Relaxed surfaces of Co8Al7 (P4/m)

Miller indices refer to the conventional cell with roughly a = 6.3 Å, c = 8.5 Å. A slab's termination, or an adsorbate's site, needn't be the most stable one. Unless it was free, the lattice is the bulk crystal's, which may come from another functional.

A (123) slab with H added as an adsorbate (Al56Co64H, net moment 30.5 μB), relaxed in RPBE with the first 60 atoms held:
121
Lattice="12.5123 0 0 -3.3155 14.0154 0 0 0 20.1522" pbc="T T F"
Al 1.932 0.463 5.714
Al 5.887 1.397 5.714
Al 9.831 2.358 5.668
Al 1.272 3.263 5.708
Al 5.211 4.186 5.73
Al 0.63 6.063 5.723
Al 4.56 6.986 5.686
Al 8.536 7.895 5.657
Al -0.048 8.865 5.707
Al 3.887 9.795 5.695
Al 7.865 10.736 5.699
Al -0.715 11.673 5.711
Al 3.223 12.622 5.709
Al 7.187 13.56 5.697
Co 8.195 0.469 5.828
Co 12.139 1.403 5.825
Co 3.579 2.32 5.841
Co 7.548 3.293 5.838
Co 11.452 4.219 5.836
Co 2.918 5.127 5.842
Co 6.899 6.044 5.837
Co 10.814 6.96 5.833
Co 2.259 7.931 5.839
Co 10.157 9.792 5.817
Co 1.591 10.742 5.835
Co 9.489 12.611 5.823
Co 0.922 13.548 5.845
Co 9.174 5.127 5.853
Co 6.215 8.86 5.85
Co 5.543 11.674 5.856
Co 5.879 10.266 7.723
Al 3.916 0.929 7.82
Co 10.166 0.94 7.827
Co 1.606 1.861 7.84
Al 7.848 1.853 7.811
Al 11.82 2.791 7.797
Al 3.252 3.721 7.808
Co 9.506 3.731 7.805
Co 0.953 4.659 7.839
Al 7.187 4.655 7.815
Co 4.886 5.599 7.83
Al 11.16 5.598 7.811
Al 2.59 6.539 7.803
Co 8.844 6.524 7.8
Co 0.282 7.47 7.832
Al 6.534 7.462 7.807
Co 4.244 8.416 7.817
Al 10.489 8.408 7.788
Al 1.923 9.337 7.796
Co 8.166 9.335 7.807
Co -0.38 10.27 7.832
Co 3.592 11.193 7.815
Al 9.828 11.204 7.787
Al 1.266 12.137 7.806
Co 7.502 12.124 7.815
Co -1.045 13.074 7.84
Al 5.207 13.088 7.807
Al 9.156 14.008 7.792
Co 6.211 0.008 7.867
Co 5.555 2.777 7.865
Co 8.172 0.467 9.836
Co 12.144 1.392 9.82
Co 3.6 2.329 9.843
Co 7.518 3.246 9.836
Co 11.48 4.191 9.818
Al 9.174 5.124 9.847
Al 0.604 6.064 9.842
Co 6.875 6.065 9.826
Al 4.574 7.006 9.832
Co 10.811 7.003 9.812
Co 2.256 7.927 9.846
Al 8.517 7.943 9.84
Al -0.056 8.872 9.85
Co 6.207 8.883 9.794
Al 3.915 9.8 9.844
Co 10.16 9.805 9.811
Co 1.6 10.723 9.822
Al 7.847 10.735 9.828
Co 5.551 11.654 9.785
Al 3.242 12.588 9.844
Co 9.496 12.605 9.812
Al 7.184 13.54 9.843
Co 0.948 13.555 9.836
Al 1.937 0.459 9.864
Co 5.885 1.401 9.931
Al 9.84 2.326 9.853
Al 1.274 3.254 9.858
Al 5.225 4.211 9.851
Co 2.914 5.142 9.851
Al -0.706 11.671 9.86
Co 10.174 0.919 11.811
Co 1.612 1.879 11.833
Co 5.55 2.82 11.803
Co 9.504 3.733 11.812
Co 0.949 4.696 11.816
Co 4.889 5.655 11.835
Co 8.858 6.535 11.808
Co 0.31 7.449 11.812
Co 4.253 8.349 11.83
Co 8.198 9.352 11.803
Co -0.363 10.254 11.826
Co 3.577 11.184 11.823
Co 7.532 12.131 11.802
Co -1.034 13.07 11.829
Co 2.909 14.004 11.792
Al 3.904 0.932 11.946
Al 11.81 2.793 11.944
Al 11.138 5.598 11.926
Co 2.549 6.525 11.854
Al 6.588 7.488 11.918
Al 10.493 8.403 11.944
Al 5.885 10.263 11.941
Al 9.842 11.204 11.938
Al 1.267 12.117 11.949
Al 5.229 13.053 11.942
Al 9.168 14.007 11.941
Al 7.879 1.867 11.954
Al 3.239 3.786 11.985
Al 7.207 4.684 11.967
Al 1.952 9.294 11.973
H 4.058 6.886 12.739

A (123) slab with H added as an adsorbate (Al56Co64H, net moment 29.1 μB), relaxed in RPBE with the first 60 atoms held:
121
Lattice="12.5123 0 0 -3.3155 14.0154 0 0 0 20.1522" pbc="T T F"
Al 1.932 0.463 5.714
Al 5.887 1.397 5.714
Al 9.831 2.358 5.668
Al 1.272 3.263 5.708
Al 5.211 4.186 5.73
Al 0.63 6.063 5.723
Al 4.56 6.986 5.686
Al 8.536 7.895 5.657
Al -0.048 8.865 5.707
Al 3.887 9.795 5.695
Al 7.865 10.736 5.699
Al -0.715 11.673 5.711
Al 3.223 12.622 5.709
Al 7.187 13.56 5.697
Co 8.195 0.469 5.828
Co 12.139 1.403 5.825
Co 3.579 2.32 5.841
Co 7.548 3.293 5.838
Co 11.452 4.219 5.836
Co 2.918 5.127 5.842
Co 6.899 6.044 5.837
Co 10.814 6.96 5.833
Co 2.259 7.931 5.839
Co 10.157 9.792 5.817
Co 1.591 10.742 5.835
Co 9.489 12.611 5.823
Co 0.922 13.548 5.845
Co 9.174 5.127 5.853
Co 6.215 8.86 5.85
Co 5.543 11.674 5.856
Co 5.879 10.266 7.723
Al 3.916 0.929 7.82
Co 10.166 0.94 7.827
Co 1.606 1.861 7.84
Al 7.848 1.853 7.811
Al 11.82 2.791 7.797
Al 3.252 3.721 7.808
Co 9.506 3.731 7.805
Co 0.953 4.659 7.839
Al 7.187 4.655 7.815
Co 4.886 5.599 7.83
Al 11.16 5.598 7.811
Al 2.59 6.539 7.803
Co 8.844 6.524 7.8
Co 0.282 7.47 7.832
Al 6.534 7.462 7.807
Co 4.244 8.416 7.817
Al 10.489 8.408 7.788
Al 1.923 9.337 7.796
Co 8.166 9.335 7.807
Co -0.38 10.27 7.832
Co 3.592 11.193 7.815
Al 9.828 11.204 7.787
Al 1.266 12.137 7.806
Co 7.502 12.124 7.815
Co -1.045 13.074 7.84
Al 5.207 13.088 7.807
Al 9.156 14.008 7.792
Co 6.211 0.008 7.867
Co 5.555 2.777 7.865
Co 8.174 0.467 9.84
Co 12.142 1.39 9.823
Co 3.598 2.329 9.845
Co 7.521 3.248 9.838
Al 5.229 4.202 9.845
Co 11.478 4.191 9.823
Al 0.6 6.064 9.841
Co 6.878 6.066 9.826
Al 4.575 7.004 9.834
Co 10.806 7.005 9.817
Co 2.255 7.928 9.846
Al 8.509 7.95 9.844
Co 6.203 8.887 9.794
Al 3.907 9.808 9.835
Co 10.157 9.808 9.816
Co 1.597 10.724 9.822
Al 7.842 10.733 9.805
Co 5.549 11.651 9.792
Al 3.24 12.592 9.841
Co 9.495 12.598 9.817
Al 7.185 13.532 9.847
Co 0.946 13.557 9.836
Al 1.934 0.459 9.861
Co 5.886 1.399 9.931
Al 9.84 2.323 9.856
Al 1.272 3.253 9.863
Co 2.916 5.138 9.851
Al 9.173 5.127 9.85
Al -0.059 8.87 9.851
Al -0.701 11.672 9.855
Co 10.176 0.904 11.818
Co 1.604 1.864 11.833
Co 5.55 2.805 11.801
Co 9.503 3.731 11.812
Co 0.943 4.698 11.82
Co 4.864 5.625 11.813
Co 2.58 6.531 11.799
Co 8.839 6.554 11.811
Co 0.305 7.448 11.813
Co 4.208 8.358 11.802
Co 8.168 9.402 11.814
Co -0.366 10.253 11.82
Co 3.558 11.199 11.816
Co 7.537 12.069 11.816
Co -1.036 13.075 11.821
Co 2.911 14.002 11.792
Al 11.81 2.791 11.948
Al 11.129 5.604 11.929
Al 6.552 7.495 11.932
Al 5.831 10.251 11.928
Al -2.638 11.208 11.933
Al 9.162 13.986 11.949
Al 3.903 0.928 11.951
Al 7.879 1.863 11.959
Al 3.226 3.767 11.993
Al 7.201 4.682 11.965
Al 10.481 8.417 11.954
Al 1.935 9.304 11.983
Al 1.257 12.121 11.955
Al 5.233 13.041 11.953
H 7.979 10.763 12.809

A (123) slab with N added as an adsorbate (Al56Co64N, net moment 28.7 μB), relaxed in RPBE with the first 60 atoms held:
121
Lattice="12.5123 0 0 -3.3155 14.0154 0 0 0 20.1522" pbc="T T F"
Al 1.932 0.463 5.714
Al 5.887 1.397 5.714
Al 9.831 2.358 5.668
Al 1.272 3.263 5.708
Al 5.211 4.186 5.73
Al 0.63 6.063 5.723
Al 4.56 6.986 5.686
Al 8.536 7.895 5.657
Al -0.048 8.865 5.707
Al 3.887 9.795 5.695
Al 7.865 10.736 5.699
Al -0.715 11.673 5.711
Al 3.223 12.622 5.709
Al 7.187 13.56 5.697
Co 8.195 0.469 5.828
Co 12.139 1.403 5.825
Co 3.579 2.32 5.841
Co 7.548 3.293 5.838
Co 11.452 4.219 5.836
Co 2.918 5.127 5.842
Co 6.899 6.044 5.837
Co 10.814 6.96 5.833
Co 2.259 7.931 5.839
Co 10.157 9.792 5.817
Co 1.591 10.742 5.835
Co 9.489 12.611 5.823
Co 0.922 13.548 5.845
Co 9.174 5.127 5.853
Co 6.215 8.86 5.85
Co 5.543 11.674 5.856
Co 5.879 10.266 7.723
Al 3.916 0.929 7.82
Co 10.166 0.94 7.827
Co 1.606 1.861 7.84
Al 7.848 1.853 7.811
Al 11.82 2.791 7.797
Al 3.252 3.721 7.808
Co 9.506 3.731 7.805
Co 0.953 4.659 7.839
Al 7.187 4.655 7.815
Co 4.886 5.599 7.83
Al 11.16 5.598 7.811
Al 2.59 6.539 7.803
Co 8.844 6.524 7.8
Co 0.282 7.47 7.832
Al 6.534 7.462 7.807
Co 4.244 8.416 7.817
Al 10.489 8.408 7.788
Al 1.923 9.337 7.796
Co 8.166 9.335 7.807
Co -0.38 10.27 7.832
Co 3.592 11.193 7.815
Al 9.828 11.204 7.787
Al 1.266 12.137 7.806
Co 7.502 12.124 7.815
Co -1.045 13.074 7.84
Al 5.207 13.088 7.807
Al 9.156 14.008 7.792
Co 6.211 0.008 7.867
Co 5.555 2.777 7.865
Co 8.179 0.472 9.832
Co 12.151 1.394 9.82
Co 3.594 2.306 9.836
Al 9.852 2.326 9.845
Co 7.534 3.237 9.83
Al 5.23 4.162 9.81
Co 11.49 4.196 9.819
Al 0.616 6.07 9.839
Co 10.813 7.004 9.812
Al 8.502 7.934 9.836
Co 6.178 8.882 9.825
Al 3.902 9.847 9.797
Co 10.154 9.799 9.813
Co 1.584 10.74 9.813
Al 7.843 10.728 9.834
Co 5.56 11.671 9.78
Al 3.241 12.605 9.835
Co 9.49 12.602 9.811
Al 7.188 13.549 9.834
Co 0.945 13.553 9.831
Al 1.935 0.449 9.858
Co 5.889 1.391 9.921
Al 1.277 3.255 9.867
Co 2.921 5.137 9.873
Al 9.178 5.125 9.857
Co 6.854 6.042 9.856
Al 4.568 7.002 9.882
Co 2.261 7.937 9.872
Al -0.058 8.872 9.859
Al -0.716 11.673 9.852
Co 10.197 0.931 11.803
Co 1.617 1.845 11.829
Co 5.576 2.765 11.78
Co 9.545 3.707 11.809
Co 0.966 4.743 11.816
Co 8.835 6.558 11.812
Co 0.342 7.419 11.806
Co 8.184 9.313 11.806
Co -0.389 10.285 11.821
Co 3.576 11.233 11.794
Co 7.538 12.163 11.793
Co -1.044 13.057 11.825
Co 2.915 14.004 11.788
Al -0.664 2.806 11.947
Co 4.993 5.353 11.874
Al 11.132 5.609 11.927
Co 2.709 6.556 11.876
Al 6.527 7.473 11.929
Al 10.514 8.395 11.947
Co 4.202 8.653 11.851
Al 9.813 11.192 11.938
Al 5.235 13.078 11.949
Al 9.173 14.007 11.946
Al 3.909 0.909 11.953
Al 7.9 1.852 11.962
Al 3.21 3.712 11.979
Al 7.296 4.627 11.996
Al 1.886 9.349 11.965
Al 5.931 10.339 11.967
Al 1.267 12.132 11.953
N 4.496 6.982 12.322

A (123) slab with N added as an adsorbate (Al56Co64N, net moment 28.5 μB), relaxed in RPBE with the first 60 atoms held:
121
Lattice="12.5123 0 0 -3.3155 14.0154 0 0 0 20.1522" pbc="T T F"
Al 1.932 0.463 5.714
Al 5.887 1.397 5.714
Al 9.831 2.358 5.668
Al 1.272 3.263 5.708
Al 5.211 4.186 5.73
Al 0.63 6.063 5.723
Al 4.56 6.986 5.686
Al 8.536 7.895 5.657
Al -0.048 8.865 5.707
Al 3.887 9.795 5.695
Al 7.865 10.736 5.699
Al -0.715 11.673 5.711
Al 3.223 12.622 5.709
Al 7.187 13.56 5.697
Co 8.195 0.469 5.828
Co 12.139 1.403 5.825
Co 3.579 2.32 5.841
Co 7.548 3.293 5.838
Co 11.452 4.219 5.836
Co 2.918 5.127 5.842
Co 6.899 6.044 5.837
Co 10.814 6.96 5.833
Co 2.259 7.931 5.839
Co 10.157 9.792 5.817
Co 1.591 10.742 5.835
Co 9.489 12.611 5.823
Co 0.922 13.548 5.845
Co 9.174 5.127 5.853
Co 6.215 8.86 5.85
Co 5.543 11.674 5.856
Co 5.879 10.266 7.723
Al 3.916 0.929 7.82
Co 10.166 0.94 7.827
Co 1.606 1.861 7.84
Al 7.848 1.853 7.811
Al 11.82 2.791 7.797
Al 3.252 3.721 7.808
Co 9.506 3.731 7.805
Co 0.953 4.659 7.839
Al 7.187 4.655 7.815
Co 4.886 5.599 7.83
Al 11.16 5.598 7.811
Al 2.59 6.539 7.803
Co 8.844 6.524 7.8
Co 0.282 7.47 7.832
Al 6.534 7.462 7.807
Co 4.244 8.416 7.817
Al 10.489 8.408 7.788
Al 1.923 9.337 7.796
Co 8.166 9.335 7.807
Co -0.38 10.27 7.832
Co 3.592 11.193 7.815
Al 9.828 11.204 7.787
Al 1.266 12.137 7.806
Co 7.502 12.124 7.815
Co -1.045 13.074 7.84
Al 5.207 13.088 7.807
Al 9.156 14.008 7.792
Co 6.211 0.008 7.867
Co 5.555 2.777 7.865
Co 8.174 0.467 9.837
Co 12.144 1.391 9.82
Co 3.6 2.326 9.843
Co 7.514 3.252 9.839
Al 5.216 4.201 9.84
Co 11.481 4.189 9.817
Al 9.174 5.123 9.845
Al 0.599 6.062 9.841
Co 6.862 6.06 9.845
Al 4.566 7.004 9.81
Co 10.814 7.003 9.811
Co 2.25 7.911 9.849
Al 8.522 7.944 9.839
Co 6.194 8.88 9.817
Al 3.905 9.804 9.83
Co 10.163 9.807 9.812
Co 1.599 10.727 9.821
Al 7.847 10.735 9.824
Co 5.551 11.648 9.788
Al 3.245 12.588 9.847
Co 9.496 12.606 9.811
Al 7.184 13.539 9.843
Co 0.949 13.555 9.836
Al 1.937 0.458 9.862
Co 5.889 1.403 9.931
Al 9.839 2.325 9.853
Al 1.273 3.253 9.861
Co 2.902 5.153 9.851
Al -0.057 8.873 9.851
Al -0.706 11.674 9.859
Co 10.18 0.922 11.813
Co 1.613 1.87 11.834
Co 5.556 2.834 11.813
Co 9.508 3.733 11.812
Co 0.939 4.702 11.822
Co 8.881 6.529 11.805
Co 0.307 7.436 11.817
Co 8.223 9.371 11.8
Co -0.363 10.26 11.826
Co 3.588 11.172 11.825
Co 7.538 12.13 11.801
Co -1.03 13.076 11.828
Co 2.917 14.007 11.794
Al 3.912 0.933 11.949
Al 11.812 2.794 11.946
Al 3.234 3.763 11.942
Al 11.137 5.592 11.932
Co 4.903 5.715 11.881
Co 2.554 6.521 11.899
Al 6.678 7.514 11.921
Co 4.288 8.299 11.876
Al 10.501 8.401 11.949
Al 1.938 9.311 11.931
Al 9.851 11.215 11.94
Al 5.239 13.053 11.941
Al 9.168 14.006 11.941
Al 7.884 1.87 11.954
Al 7.229 4.688 11.984
Al 5.909 10.267 11.96
Al 1.271 12.12 11.951
N 3.975 6.864 12.877

A (123) slab with N added as an adsorbate (Al56Co64N, net moment 29.3 μB), relaxed in RPBE with the first 60 atoms held:
121
Lattice="12.5123 0 0 -3.3155 14.0154 0 0 0 20.1522" pbc="T T F"
Al 1.932 0.463 5.714
Al 5.887 1.397 5.714
Al 9.831 2.358 5.668
Al 1.272 3.263 5.708
Al 5.211 4.186 5.73
Al 0.63 6.063 5.723
Al 4.56 6.986 5.686
Al 8.536 7.895 5.657
Al -0.048 8.865 5.707
Al 3.887 9.795 5.695
Al 7.865 10.736 5.699
Al -0.715 11.673 5.711
Al 3.223 12.622 5.709
Al 7.187 13.56 5.697
Co 8.195 0.469 5.828
Co 12.139 1.403 5.825
Co 3.579 2.32 5.841
Co 7.548 3.293 5.838
Co 11.452 4.219 5.836
Co 2.918 5.127 5.842
Co 6.899 6.044 5.837
Co 10.814 6.96 5.833
Co 2.259 7.931 5.839
Co 10.157 9.792 5.817
Co 1.591 10.742 5.835
Co 9.489 12.611 5.823
Co 0.922 13.548 5.845
Co 9.174 5.127 5.853
Co 6.215 8.86 5.85
Co 5.543 11.674 5.856
Co 5.879 10.266 7.723
Al 3.916 0.929 7.82
Co 10.166 0.94 7.827
Co 1.606 1.861 7.84
Al 7.848 1.853 7.811
Al 11.82 2.791 7.797
Al 3.252 3.721 7.808
Co 9.506 3.731 7.805
Co 0.953 4.659 7.839
Al 7.187 4.655 7.815
Co 4.886 5.599 7.83
Al 11.16 5.598 7.811
Al 2.59 6.539 7.803
Co 8.844 6.524 7.8
Co 0.282 7.47 7.832
Al 6.534 7.462 7.807
Co 4.244 8.416 7.817
Al 10.489 8.408 7.788
Al 1.923 9.337 7.796
Co 8.166 9.335 7.807
Co -0.38 10.27 7.832
Co 3.592 11.193 7.815
Al 9.828 11.204 7.787
Al 1.266 12.137 7.806
Co 7.502 12.124 7.815
Co -1.045 13.074 7.84
Al 5.207 13.088 7.807
Al 9.156 14.008 7.792
Co 6.211 0.008 7.867
Co 5.555 2.777 7.865
Co 8.176 0.48 9.833
Co 12.137 1.382 9.816
Co 3.6 2.309 9.833
Al 9.847 2.333 9.85
Al 1.271 3.232 9.846
Co 7.533 3.25 9.834
Al 5.24 4.182 9.824
Co 11.491 4.199 9.829
Co 2.928 5.094 9.82
Co 6.875 6.061 9.832
Co 10.841 7.016 9.84
Al 8.509 7.941 9.847
Co 6.175 8.873 9.818
Co 10.155 9.804 9.816
Al 7.832 10.723 9.832
Co 1.585 10.765 9.804
Al -0.724 11.691 9.844
Co 5.542 11.653 9.791
Al 3.24 12.616 9.829
Co 9.476 12.602 9.809
Al 7.174 13.536 9.84
Co 0.942 13.566 9.829
Al 1.928 0.452 9.855
Co 5.889 1.403 9.922
Al 9.185 5.134 9.854
Al 0.623 6.062 9.861
Al 4.56 6.99 9.86
Co 2.259 7.928 9.864
Al -0.047 8.89 9.866
Al 3.893 9.819 9.851
Co 6.235 0.019 11.788
Co 10.174 0.923 11.803
Co 1.588 1.843 11.819
Co 5.575 2.803 11.789
Co 9.531 3.745 11.811
Co 0.94 4.618 11.805
Co 4.914 5.53 11.798
Co 8.859 6.557 11.816
Co 4.044 8.362 11.848
Co 8.167 9.323 11.813
Co -0.434 10.343 11.809
Co 3.575 11.293 11.806
Co 7.496 12.12 11.802
Co -1.075 13.078 11.82
Al 11.171 5.627 11.935
Co 2.671 6.198 11.899
Co 0.471 7.513 11.858
Al 6.511 7.467 11.934
Al 10.521 8.411 11.947
Al 5.844 10.246 11.94
Al 9.783 11.211 11.942
Al 5.237 13.091 11.949
Al 9.138 13.991 11.948
Al 3.894 0.931 11.955
Al 7.899 1.884 11.964
Al 11.8 2.768 11.95
Al 3.239 3.68 11.976
Al 7.25 4.67 11.976
Al 1.851 9.635 11.973
Al 1.233 12.218 11.97
N 2.286 7.841 12.403
